Relaxed structures from a DFT study of a Ga vacancy near the interface of Al2O3 on GaN(0001)

They can include metastable forms and reference structures, such as a clean host or a free molecule. Learned potentials proposed many of the starting structures, and made any amorphous part.

A periodic cell (Al52Ga74H4N75O79, net moment 1 μB), relaxed in r2SCAN:
284
Lattice="11.4785 0 0 -0.4415 11.47 0 -0.3313 -0.3754 23.6772" pbc="T T T"
N 7.86 5.499 0.041
N 0.791 10.095 0.035
N 8.741 2.461 0.11
N 2.522 4.009 0.094
N 10.952 4.791 0.125
N 6.962 8.557 0.148
N 6.538 0.18 0.227
N 0.334 1.695 0.193
N 4.747 6.267 0.16
N 1.682 7.067 0.25
N 3.903 9.371 0.186
N 10.044 7.834 0.29
N 9.151 10.891 0.282
Ga 5.156 1.489 0.673
Ga 2.156 2.197 0.705
Ga 7.354 3.74 0.672
Ga 2.541 10.632 0.74
Ga 8.299 0.738 0.845
Ga 10.473 3.016 0.769
Ga 4.31 4.475 0.752
Ga 1.22 5.25 0.803
Ga 9.574 6.007 0.799
Ga 6.552 6.753 0.765
Ga 3.482 7.578 0.808
Ga 0.341 8.365 0.826
Ga 5.669 9.835 0.815
Ga 10.963 11.344 0.791
Ga 8.682 9.086 0.877
N 5.183 1.458 2.665
N 2.109 2.219 2.677
N 10.501 2.989 2.725
N 7.393 3.741 2.677
N 4.303 4.504 2.716
N 1.222 5.281 2.748
N 6.526 6.798 2.727
N 3.433 7.577 2.75
N 2.537 10.639 2.708
N 10.953 11.392 2.737
N 8.287 0.708 2.774
N 9.607 6.025 2.75
N 0.35 8.346 2.763
N 8.719 9.105 2.801
N 5.648 9.873 2.753
Ga 3.43 0.955 3.34
Ga 5.637 3.231 3.333
Ga 6.507 0.202 3.361
Ga 0.352 1.715 3.359
Ga 8.726 2.5 3.369
Ga 2.544 3.994 3.361
Ga 10.937 4.767 3.391
Ga 7.836 5.512 3.359
Ga 4.758 6.288 3.352
Ga 1.669 7.063 3.389
Ga 10.052 7.814 3.372
Ga 6.95 8.581 3.391
Ga 3.869 9.374 3.356
Ga 0.793 10.127 3.395
Ga 9.178 10.9 3.386
N 6.52 0.207 5.312
N 3.421 0.966 5.302
N 0.348 1.72 5.322
N 8.742 2.492 5.329
N 5.637 3.247 5.298
N 2.531 4.012 5.324
N 7.844 5.535 5.315
N 4.749 6.311 5.307
N 1.655 7.073 5.344
N 10.046 7.822 5.318
N 6.956 8.604 5.333
N 3.869 9.383 5.308
N 0.783 10.123 5.345
N 9.187 10.903 5.336
N 10.936 4.777 5.353
Ga 5.187 1.469 5.949
Ga 4.307 4.524 5.929
Ga 6.52 6.813 5.942
Ga 3.43 7.599 5.936
Ga 8.736 9.109 5.945
Ga 5.636 9.894 5.946
Ga -0.086 -0.059 5.978
Ga 8.291 0.702 5.956
Ga 2.104 2.232 5.98
Ga 10.509 2.989 5.985
Ga 7.403 3.755 5.951
Ga 1.22 5.292 5.989
Ga 9.6 6.054 5.974
Ga 0.31 8.338 5.969
Ga 2.551 10.655 5.954
N -0.055 -0.07 7.942
N 8.309 0.694 7.912
N 5.178 1.474 7.899
N 2.1 2.25 7.947
N 7.411 3.754 7.902
N 4.299 4.544 7.876
N 9.589 6.062 7.934
N 6.522 6.832 7.886
N 3.419 7.624 7.888
N 0.271 8.333 7.929
N 8.738 9.122 7.88
N 5.637 9.917 7.891
N 2.549 10.664 7.905
N 10.529 2.989 7.954
N 1.209 5.324 7.974
Ga 8.745 2.475 8.541
Ga 5.624 3.263 8.501
Ga 4.748 6.336 8.487
Ga 1.655 7.142 8.52
Ga 6.965 8.636 8.494
Ga 3.883 9.407 8.537
Ga 0.81 10.083 8.525
Ga 9.207 10.887 8.547
Ga 6.526 0.231 8.555
Ga 3.421 0.971 8.583
Ga 0.36 1.695 8.633
Ga 2.553 4.039 8.566
Ga 10.898 4.798 8.582
Ga 7.822 5.545 8.551
Ga 9.986 7.832 8.68
N 5.606 3.285 10.424
N 4.734 6.372 10.412
N 7.017 8.659 10.419
N 6.533 0.281 10.507
N 3.383 0.975 10.542
N 8.765 2.453 10.479
N 2.535 4.121 10.53
N 7.771 5.525 10.509
N 1.624 7.396 10.535
N 3.941 9.444 10.476
N 0.961 9.803 10.504
N 9.288 10.795 10.485
N 0.37 1.61 10.629
N 10.865 4.825 10.561
N 0.648 8.451 10.907
Ga 8.908 8.929 10.941
Ga 10.498 2.938 11.149
Ga 7.38 3.7 11.05
Ga 4.358 4.602 11.083
Ga 1.164 5.432 11.061
Ga 6.492 6.89 11.065
Ga 3.513 7.697 11.118
Ga 5.725 9.944 11.065
Ga 8.354 0.632 11.161
Ga 5.161 1.545 11.173
Ga 2.116 2.296 11.225
Ga 2.626 10.64 11.224
Ga 9.467 5.996 11.296
Ga -0.458 11.172 11.268
H 8.443 0.563 12.689
O 6.633 7.39 12.822
O 9.194 8.88 12.79
O 4.82 1.971 12.93
O 7.326 3.368 12.873
O 4.787 4.797 12.912
O 1.086 5.124 12.863
O 3.895 7.506 12.901
O 5.397 9.972 12.875
O -0.139 10.732 13.044
O 1.845 2.553 13.062
O 10.393 3.041 13.063
O 9.023 6.082 13.121
O 2.625 10.893 13.089
Al 5.614 3.328 13.75
Al 8.21 7.685 13.653
O 0.253 7.877 13.673
Al 0.484 3.656 13.817
Al 5.346 8.353 13.814
Al 8.734 2.899 13.878
Al 4.034 6.06 13.945
Al 4.225 10.842 13.921
Al 10.675 9.239 13.954
Al 0.851 6.381 14.095
Al 1.63 -0.202 14.315
Al 2.823 2.502 14.568
O 8.645 1.318 14.72
O -0.323 5.164 14.848
O 2.477 6.127 14.833
O 6.99 8.619 14.839
Al 9.292 5.704 14.944
O 5.512 0.458 14.998
O 0.364 0.919 15.043
O 4.135 3.655 15.01
O 5.124 6.862 15.042
O 4.273 9.392 14.965
O 9.457 7.545 15.128
O 9.483 10.216 15.12
O 3.003 0.854 15.237
O 6.634 2.954 15.234
O 8.957 3.979 15.204
Al 10.139 0.487 15.326
O 1.35 3.217 15.407
O 0.834 9.897 15.357
Al 7.016 1.15 15.572
O 7.487 5.877 15.725
Al 8.012 9.615 15.913
Al 6.521 7.314 16.133
Al 7.446 4.17 16.333
Al 4.48 0.838 16.488
O 7.296 11.079 16.518
Al 0.61 1.945 16.611
Al -0.184 4.976 16.637
Al 2.415 6.454 16.568
Al 4.048 9.13 16.65
Al 4.361 3.965 16.752
O 10.33 1.328 16.857
O 2.554 8.194 16.864
Al 1.005 9.194 16.908
O 9.724 5.785 16.981
O 0.757 6.355 16.954
Al 9.597 7.573 17.016
O 7.96 8.291 17.112
O 6.147 1.394 17.192
O 3.828 2.37 17.289
O 5.309 8.029 17.346
O 5.928 4.478 17.42
O 10.791 8.852 17.405
O 3.947 10.737 17.437
O -0.102 3.467 17.527
O 3.265 5.205 17.471
O 8.509 3.766 17.797
Al 9.6 2.417 18.018
Al 7.167 0.332 18.051
O 1.507 1.363 18.085
O 1.572 9.861 18.517
Al 9.059 5.319 18.701
O 8.497 1.158 18.756
Al 3.301 2.317 18.97
O 9.698 7.208 19.002
Al 5.066 7.664 19.065
Al 10.27 9.268 19.091
Al 1.521 -0.018 19.213
Al 5.89 4.625 19.236
O 5.901 10.764 19.219
O 2.114 3.655 19.347
Al 4.078 10.644 19.34
O -0.633 10.987 19.302
Al 0.295 3.436 19.41
Al 2.927 5.3 19.391
O 3.746 8.801 19.434
O 8.683 10.094 19.355
O 10.569 2.151 19.531
O 10.706 4.932 19.468
O 4.65 6.005 19.47
O 1.681 6.629 19.482
O 3.39 0.606 19.602
Al 9.855 0.464 19.679
O 4.79 3.264 19.695
O 7.541 5.192 19.718
Al 1.94 8.433 19.66
Al -0.193 6.648 19.807
O 6.495 8.073 19.939
Al 7.108 9.665 19.851
O 0.109 8.486 20.077
O 1.567 -0.269 21.145
O 0.532 3.603 21.33
O 3.038 5.116 21.314
O 3.974 10.624 21.321
O 9.312 0.613 21.414
O 6.724 2.077 21.356
O 5.808 4.762 21.535
O 2.031 8.656 21.478
O 3.397 2.279 21.571
Al 5.231 2.93 21.567
O 8.962 3.848 21.588
O 10.785 6.311 21.558
O 7.232 9.751 21.626
Al 3.16 0.455 21.675
Al 7.606 5.125 21.652
O 8.021 6.916 21.731
O 10.024 9.258 21.748
O 4.825 7.644 21.753
Al 0.465 9.595 21.759
Al 8.346 2.122 21.893
Al 2.228 3.631 21.885
Al 10.606 4.514 21.916
Al 6.627 8.063 21.884
Al 4.476 5.893 21.967
Al 3.661 9.007 22.006
Al 9.631 7.52 22.137
Al 8.754 10.466 22.14
H -0.017 1.302 22.848
H 6.241 -0.218 22.883
H 1.344 6.715 22.907
N 3.089 0.514 23.656
N 5.257 2.87 23.656

A periodic cell (Al52Ga74H4N75O79, net moment 3 μB), relaxed in r2SCAN:
284
Lattice="11.4785 0 0 -0.4415 11.47 0 -0.3313 -0.3754 23.6772" pbc="T T T"
N 7.862 5.501 0.04
N 0.793 10.094 0.034
N 8.741 2.462 0.104
N 2.526 4.01 0.087
N 10.954 4.793 0.118
N 6.964 8.559 0.148
N 6.54 0.18 0.224
N 0.337 1.694 0.184
N 4.75 6.268 0.16
N 1.686 7.069 0.247
N 3.907 9.371 0.186
N 10.047 7.837 0.29
N 9.153 10.892 0.282
Ga 5.16 1.49 0.669
Ga 2.159 2.198 0.697
Ga 7.356 3.742 0.668
Ga 4.314 4.476 0.747
Ga 2.545 10.632 0.737
Ga 8.3 0.74 0.842
Ga 10.475 3.016 0.758
Ga 1.223 5.251 0.794
Ga 9.577 6.009 0.797
Ga 6.555 6.755 0.764
Ga 3.485 7.578 0.808
Ga 0.343 8.364 0.826
Ga 5.672 9.836 0.816
Ga 10.965 11.344 0.787
Ga 8.685 9.086 0.879
N 5.189 1.457 2.66
N 2.114 2.217 2.667
N 10.503 2.986 2.711
N 7.398 3.742 2.67
N 4.311 4.504 2.71
N 1.23 5.278 2.738
N 9.614 6.028 2.749
N 6.532 6.801 2.725
N 3.441 7.575 2.748
N 2.543 10.637 2.704
N 10.956 11.39 2.732
N 8.288 0.708 2.77
N 0.357 8.345 2.764
N 8.725 9.103 2.803
N 5.654 9.871 2.753
Ga 3.436 0.954 3.332
Ga 0.356 1.716 3.347
Ga 5.643 3.23 3.328
Ga 6.51 0.201 3.36
Ga 8.729 2.5 3.362
Ga 2.552 3.991 3.351
Ga 10.944 4.762 3.374
Ga 7.841 5.512 3.35
Ga 4.766 6.286 3.35
Ga 1.677 7.058 3.384
Ga 10.061 7.816 3.379
Ga 6.956 8.582 3.395
Ga 3.875 9.372 3.355
Ga 0.798 10.129 3.39
Ga 9.179 10.901 3.381
N 6.521 0.202 5.312
N 3.43 0.963 5.292
N 0.352 1.72 5.305
N 8.744 2.49 5.321
N 5.647 3.246 5.291
N 2.546 4.003 5.312
N 10.947 4.765 5.327
N 7.85 5.535 5.303
N 4.765 6.308 5.305
N 1.67 7.061 5.337
N 10.066 7.827 5.334
N 6.967 8.606 5.339
N 3.876 9.377 5.306
N 0.789 10.129 5.34
N 9.184 10.904 5.329
Ga 5.191 1.471 5.943
Ga 7.41 3.758 5.946
Ga 4.317 4.521 5.924
Ga 9.613 6.036 5.945
Ga 6.536 6.814 5.945
Ga 3.444 7.59 5.934
Ga 2.561 10.655 5.947
Ga 11.387 -0.053 5.965
Ga 8.291 0.703 5.955
Ga 2.108 2.224 5.968
Ga 10.512 2.984 5.974
Ga 1.227 5.274 5.972
Ga 0.349 8.341 5.963
Ga 8.744 9.117 5.952
Ga 5.639 9.89 5.952
N -0.081 -0.052 7.915
N 8.298 0.695 7.91
N 5.182 1.481 7.891
N 2.101 2.23 7.933
N 10.522 2.981 7.938
N 7.419 3.766 7.895
N 4.313 4.542 7.872
N 1.216 5.28 7.941
N 9.613 6.037 7.893
N 6.551 6.838 7.892
N 3.441 7.606 7.882
N 0.354 8.343 7.942
N 8.766 9.124 7.899
N 5.637 9.907 7.902
N 2.559 10.665 7.89
Ga 6.516 0.23 8.549
Ga 8.74 2.479 8.536
Ga 5.639 3.266 8.499
Ga 2.571 4.009 8.55
Ga 4.776 6.33 8.489
Ga 1.69 7.077 8.526
Ga 10.062 7.813 8.525
Ga 6.985 8.643 8.509
Ga 3.869 9.392 8.534
Ga 0.803 10.136 8.521
Ga 3.43 0.966 8.579
Ga 0.353 1.703 8.627
Ga 10.909 4.777 8.578
Ga 7.852 5.551 8.555
Ga 9.201 10.906 8.566
N 5.637 3.294 10.423
N 4.797 6.355 10.414
N 9.812 7.698 10.436
N 6.986 8.698 10.441
N 0.888 10.366 10.43
N 6.494 0.28 10.499
N 3.416 0.984 10.536
N 8.741 2.48 10.474
N 2.599 4.013 10.516
N 7.822 5.552 10.517
N 1.875 6.916 10.463
N 3.863 9.414 10.484
N 9.227 10.914 10.519
N 0.35 1.688 10.627
N 10.876 4.772 10.558
Ga 7.394 3.743 11.059
Ga 4.383 4.591 11.078
Ga 1.199 5.231 11.06
Ga 6.536 6.897 11.082
Ga 3.531 7.643 11.13
Ga 8.757 9.164 11.124
Ga 5.648 9.954 11.061
Ga 8.283 0.702 11.17
Ga 5.167 1.565 11.171
Ga 2.127 2.252 11.232
Ga 10.47 2.957 11.153
Ga 2.598 10.67 11.238
Ga -0.085 -0.141 11.316
Ga 9.544 5.999 11.336
H 8.333 0.626 12.702
O 6.643 7.4 12.841
O 4.822 1.971 12.934
O 7.323 3.393 12.881
O 4.776 4.796 12.916
O 1.084 5.053 12.874
O 3.913 7.508 12.911
O 9.117 8.974 12.921
O 5.376 9.979 12.878
O 1.833 2.493 13.074
O 10.377 3.02 13.079
O -0.186 10.76 13.067
O 2.607 10.892 13.103
O 9.032 6.097 13.151
O 0.2 7.854 13.509
Al 8.205 7.683 13.7
Al 5.61 3.332 13.753
Al 0.475 3.618 13.832
Al 5.344 8.358 13.826
Al 8.718 2.898 13.896
Al 4.026 6.061 13.949
Al 4.21 10.85 13.934
Al 0.826 6.38 14.03
Al 10.674 9.239 14.001
Al 1.606 -0.221 14.318
Al 2.821 2.474 14.574
O 8.641 1.316 14.742
O 2.447 6.155 14.806
O -0.319 5.177 14.855
O 6.975 8.617 14.873
O 5.507 0.464 15.008
O 4.124 3.644 15.01
Al 9.304 5.705 14.953
O 4.269 9.397 14.974
O 0.37 0.89 15.1
O 5.111 6.852 15.06
O 6.637 2.959 15.235
O 8.96 3.981 15.22
O 9.493 7.555 15.153
O 9.483 10.222 15.201
O 3 0.824 15.252
O 0.78 9.816 15.306
Al 10.132 0.488 15.362
O 1.349 3.199 15.411
Al 7.01 1.153 15.586
O 7.494 5.889 15.722
Al 7.998 9.62 15.947
Al 6.51 7.31 16.15
Al 7.445 4.18 16.334
Al 4.477 0.841 16.5
Al 2.404 6.468 16.546
O 7.271 11.082 16.542
Al 0.605 1.956 16.636
Al -0.18 4.999 16.646
Al 4.349 3.97 16.75
Al 4.05 9.136 16.66
O 10.321 1.359 16.875
O 2.552 8.206 16.855
Al 0.99 9.178 16.901
O 9.723 5.789 16.998
O 0.749 6.39 16.961
Al 9.596 7.578 17.035
O 7.955 8.283 17.132
O 6.138 1.411 17.204
O 3.816 2.375 17.291
O 5.919 4.49 17.413
O 5.305 8.034 17.357
O 10.786 8.858 17.424
O 3.951 10.742 17.448
O -0.086 3.492 17.537
O 3.251 5.217 17.455
O 8.496 3.779 17.808
Al 9.58 2.432 18.037
Al 7.153 0.347 18.068
O 1.503 1.379 18.11
O 1.565 9.866 18.503
Al 9.056 5.329 18.712
O 8.487 1.169 18.771
Al 3.296 2.32 18.975
O 9.697 7.214 19.018
Al 5.063 7.668 19.073
Al 10.268 9.278 19.105
Al 1.521 -0.017 19.22
Al 5.887 4.629 19.232
O 5.899 10.772 19.233
Al 4.08 10.648 19.349
O -0.634 10.997 19.309
Al 0.297 3.443 19.412
O 2.117 3.667 19.35
Al 2.922 5.31 19.386
O 3.741 8.806 19.434
O 8.681 10.104 19.356
O 10.561 2.164 19.536
O 10.7 4.938 19.485
O 4.645 6.006 19.462
O 1.677 6.637 19.484
O 3.391 0.607 19.605
Al 9.853 0.473 19.682
O 4.793 3.266 19.691
O 7.533 5.202 19.721
Al 1.938 8.441 19.659
Al -0.192 6.656 19.815
O 6.495 8.078 19.941
Al 7.108 9.669 19.854
O 0.112 8.496 20.083
O 1.57 -0.27 21.145
O 0.533 3.604 21.329
O 3.037 5.124 21.312
O 3.975 10.625 21.324
O 9.313 0.617 21.417
O 6.724 2.078 21.35
O 5.806 4.765 21.535
O 2.034 8.658 21.479
O 3.397 2.282 21.565
Al 5.232 2.933 21.562
O 8.959 3.853 21.585
O 10.791 6.319 21.565
O 7.233 9.754 21.628
Al 3.162 0.457 21.675
Al 7.603 5.129 21.654
O 8.022 6.919 21.732
O 4.826 7.645 21.75
O 10.023 9.261 21.746
Al 0.467 9.595 21.761
Al 8.345 2.126 21.89
Al 2.23 3.636 21.879
Al 10.605 4.52 21.907
Al 6.629 8.066 21.885
Al 4.475 5.896 21.968
Al 3.663 9.007 22.007
Al 9.631 7.525 22.139
Al 8.754 10.47 22.141
H -0.013 1.299 22.839
H 6.242 -0.221 22.88
H 1.348 6.721 22.904
N 3.093 0.515 23.653
N 5.259 2.87 23.651

A periodic cell (Al52Ga74H4N75O79, charge +4, net moment 1 μB), relaxed in r2SCAN:
284
Lattice="11.4785 0 0 -0.4415 11.47 0 -0.3313 -0.3754 23.6772" pbc="T T T"
N 8.736 2.467 0.11
N 2.526 4.011 0.08
N 10.946 4.794 0.136
N 7.857 5.503 0.05
N 0.794 10.093 0.056
N 6.537 0.182 0.225
N 0.333 1.695 0.191
N 4.748 6.268 0.165
N 6.962 8.559 0.16
N 3.904 9.371 0.194
N 1.679 7.072 0.263
N 10.044 7.839 0.315
N 9.153 10.894 0.305
Ga 5.16 1.492 0.655
Ga 2.157 2.202 0.678
Ga 7.35 3.742 0.658
Ga 4.311 4.473 0.735
Ga 2.546 10.635 0.731
Ga 8.292 0.746 0.832
Ga 10.468 3.014 0.751
Ga 1.224 5.246 0.78
Ga 9.569 6.009 0.797
Ga 6.55 6.755 0.756
Ga 3.485 7.577 0.795
Ga 0.34 8.366 0.835
Ga 5.67 9.841 0.804
Ga 10.966 11.347 0.786
Ga 8.678 9.09 0.88
N 5.185 1.458 2.661
N 2.108 2.216 2.663
N 10.494 2.984 2.716
N 7.392 3.74 2.676
N 4.306 4.5 2.712
N 1.226 5.268 2.735
N 6.526 6.799 2.729
N 3.443 7.571 2.745
N 2.54 10.637 2.719
N 8.277 0.714 2.773
N 9.607 6.026 2.77
N 0.351 8.343 2.803
N 8.717 9.103 2.825
N 5.649 9.874 2.755
N 10.952 11.393 2.752
Ga 6.501 0.203 3.344
Ga 3.434 0.963 3.302
Ga 0.353 1.727 3.322
Ga 8.72 2.503 3.349
Ga 5.638 3.229 3.311
Ga 2.552 3.985 3.331
Ga 10.944 4.754 3.348
Ga 7.826 5.506 3.33
Ga 4.764 6.278 3.33
Ga 1.689 7.038 3.343
Ga 3.876 9.365 3.325
Ga 9.163 10.911 3.345
Ga 10.044 7.811 3.356
Ga 6.938 8.577 3.371
Ga 0.797 10.138 3.369
N 6.508 0.201 5.316
N 3.424 0.974 5.285
N 0.344 1.732 5.306
N 8.735 2.494 5.333
N 5.639 3.245 5.294
N 2.541 3.992 5.31
N 10.944 4.756 5.327
N 7.831 5.528 5.306
N 4.767 6.299 5.304
N 1.69 7.028 5.314
N 6.945 8.6 5.34
N 3.875 9.364 5.298
N 9.159 10.918 5.32
N 10.044 7.821 5.389
N 0.783 10.139 5.391
Ga 0.382 8.299 5.822
Ga 11.342 -0.018 5.893
Ga 8.265 0.717 5.937
Ga 5.184 1.477 5.921
Ga 7.393 3.754 5.934
Ga 4.309 4.516 5.904
Ga 1.227 5.25 5.948
Ga 9.59 5.984 5.882
Ga 6.524 6.806 5.932
Ga 3.455 7.574 5.904
Ga 8.696 9.15 5.877
Ga 5.628 9.892 5.929
Ga 2.604 10.669 5.871
Ga 2.102 2.224 5.951
Ga 10.499 2.984 5.962
N -0.113 -0.046 7.924
N 8.284 0.693 7.917
N 5.161 1.477 7.887
N 2.083 2.216 7.939
N 7.409 3.774 7.907
N 4.296 4.538 7.866
N 1.204 5.26 7.937
N 9.603 6.026 7.909
N 6.551 6.837 7.904
N 3.441 7.592 7.867
N 0.377 8.31 7.892
N 8.737 9.149 7.909
N 5.621 9.902 7.901
N 2.567 10.662 7.885
N 10.511 2.982 7.956
Ga 0.79 10.138 8.044
Ga 10.046 7.829 8.051
Ga 6.492 0.23 8.519
Ga 8.723 2.483 8.518
Ga 5.62 3.265 8.473
Ga 2.566 3.996 8.544
Ga 4.772 6.313 8.477
Ga 1.714 7.031 8.493
Ga 6.953 8.637 8.489
Ga 3.861 9.365 8.498
Ga 3.417 0.97 8.558
Ga 0.345 1.711 8.616
Ga 10.913 4.774 8.572
Ga 7.837 5.551 8.557
Ga 9.174 10.922 8.565
N 5.606 3.289 10.403
N 4.806 6.34 10.409
N 1.901 6.858 10.437
N 6.958 8.702 10.44
N 6.446 0.275 10.48
N 3.358 0.942 10.531
N 8.724 2.493 10.47
N 2.586 3.981 10.519
N 7.845 5.577 10.544
N 3.807 9.381 10.458
N 9.215 10.936 10.538
N 0.331 1.663 10.642
N 10.863 4.795 10.58
N 0.586 9.343 10.857
Ga 7.341 3.728 11.044
N -0.035 8.442 10.951
Ga 4.364 4.582 11.091
Ga 1.214 5.205 11.101
Ga 6.515 6.884 11.11
Ga 3.534 7.599 11.14
Ga 5.594 9.96 11.064
Ga 8.184 0.773 11.173
Ga 5.144 1.579 11.161
Ga 10.448 2.954 11.168
Ga 2.119 2.244 11.267
Ga 8.471 9.402 11.301
Ga 2.834 10.72 11.34
Ga 11.156 0.1 11.545
Ga 9.458 5.657 11.544
H 8.305 0.523 12.689
O 7.308 3.362 12.849
O 6.637 7.426 12.837
O 9.169 8.79 12.811
O 4.792 1.932 12.92
O 4.787 4.779 12.917
O 1.083 5.003 12.895
O 3.921 7.516 12.909
O 5.295 10.023 12.869
O -0.176 10.735 13.015
O 1.816 2.425 13.082
O 10.35 3.018 13.074
O 2.563 10.806 13.115
O 9.003 6.024 13.24
O 0.22 7.77 13.465
Al 5.593 3.291 13.772
Al 8.171 7.628 13.754
Al 0.472 3.583 13.879
Al 4.064 6.065 13.947
Al 5.323 8.396 13.858
Al 8.66 2.905 13.954
Al 4.157 10.915 14.03
Al 0.863 6.328 14.082
Al 10.68 9.061 14.17
Al 1.141 11.185 14.362
Al 2.837 2.397 14.579
O 8.66 1.285 14.702
O 2.499 6.118 14.798
O -0.285 5.123 14.888
O 6.99 8.638 14.856
O 5.555 0.498 15.032
O 4.153 3.56 15.007
O 4.286 9.43 15.007
O 0.382 0.817 15.136
Al 9.351 5.697 15.061
O 5.135 6.876 15.051
O 9.564 7.605 15.124
O 9.455 10.212 15.129
O 3.068 0.703 15.18
O 6.712 2.955 15.194
O 8.977 3.981 15.252
O 0.71 9.697 15.271
Al 10.129 0.476 15.393
O 1.384 3.12 15.404
Al 7.061 1.152 15.615
O 7.528 5.925 15.697
Al 7.998 9.633 15.959
Al 6.516 7.322 16.174
Al 7.446 4.197 16.344
Al 2.453 6.495 16.533
Al 4.545 0.846 16.552
O 7.321 11.108 16.568
Al 0.609 1.966 16.672
Al -0.127 5.056 16.699
Al 4.08 9.162 16.706
Al 4.331 3.954 16.753
O 0.753 6.529 16.814
O 2.596 8.225 16.832
O 10.311 1.429 16.852
Al 0.981 9.091 16.909
O 9.749 5.818 16.971
Al 9.597 7.599 17.108
O 7.954 8.276 17.108
O 6.191 1.444 17.219
O 3.815 2.349 17.284
O 5.914 4.499 17.379
O 3.22 5.198 17.436
O 5.323 8.037 17.369
O 10.752 8.905 17.431
O -0.005 3.536 17.54
O 3.994 10.763 17.479
O 8.507 3.818 17.809
Al 7.177 0.366 18.108
O 1.522 1.365 18.102
Al 9.568 2.457 18.059
O 1.552 9.842 18.481
Al 9.054 5.345 18.738
O 8.505 1.196 18.796
Al 3.301 2.314 18.987
O 9.686 7.205 19.004
Al 5.072 7.674 19.095
Al 10.287 9.337 19.125
Al 1.545 -0.028 19.215
Al 5.884 4.634 19.222
O 5.919 10.788 19.258
O -0.62 11.035 19.317
Al 0.311 3.469 19.427
O 2.131 3.664 19.369
Al 2.92 5.316 19.395
O 4.641 6.007 19.436
O 1.66 6.642 19.437
O 3.745 8.816 19.432
O 8.69 10.125 19.363
Al 4.107 10.655 19.393
O 10.577 2.194 19.527
O 10.716 4.965 19.453
O 3.395 0.598 19.612
Al 9.874 0.506 19.711
O 4.801 3.263 19.67
O 7.524 5.214 19.719
Al 1.94 8.443 19.664
Al -0.201 6.671 19.839
O 6.508 8.09 19.95
Al 7.125 9.682 19.88
O 0.103 8.502 20.085
O 1.583 -0.287 21.149
O 6.724 2.075 21.349
O 0.529 3.629 21.332
O 3.031 5.145 21.308
O 3.983 10.623 21.339
O 9.331 0.631 21.437
O 5.8 4.765 21.533
O 2.033 8.64 21.484
O 3.403 2.286 21.56
Al 5.235 2.933 21.552
O 8.957 3.862 21.584
O 10.779 6.321 21.574
O 7.246 9.758 21.65
Al 3.164 0.458 21.677
Al 7.597 5.134 21.652
O 8.023 6.92 21.745
O 4.83 7.645 21.749
O 10.032 9.267 21.766
Al 0.473 9.592 21.774
Al 8.343 2.134 21.891
Al 2.233 3.644 21.864
Al 10.599 4.523 21.928
Al 6.633 8.069 21.89
Al 4.475 5.897 21.973
Al 3.662 9.002 22.01
Al 9.627 7.531 22.157
Al 8.765 10.479 22.156
H -0.026 1.294 22.846
H 6.24 -0.22 22.879
H 1.335 6.732 22.919
N 3.091 0.517 23.658
N 5.258 2.871 23.654
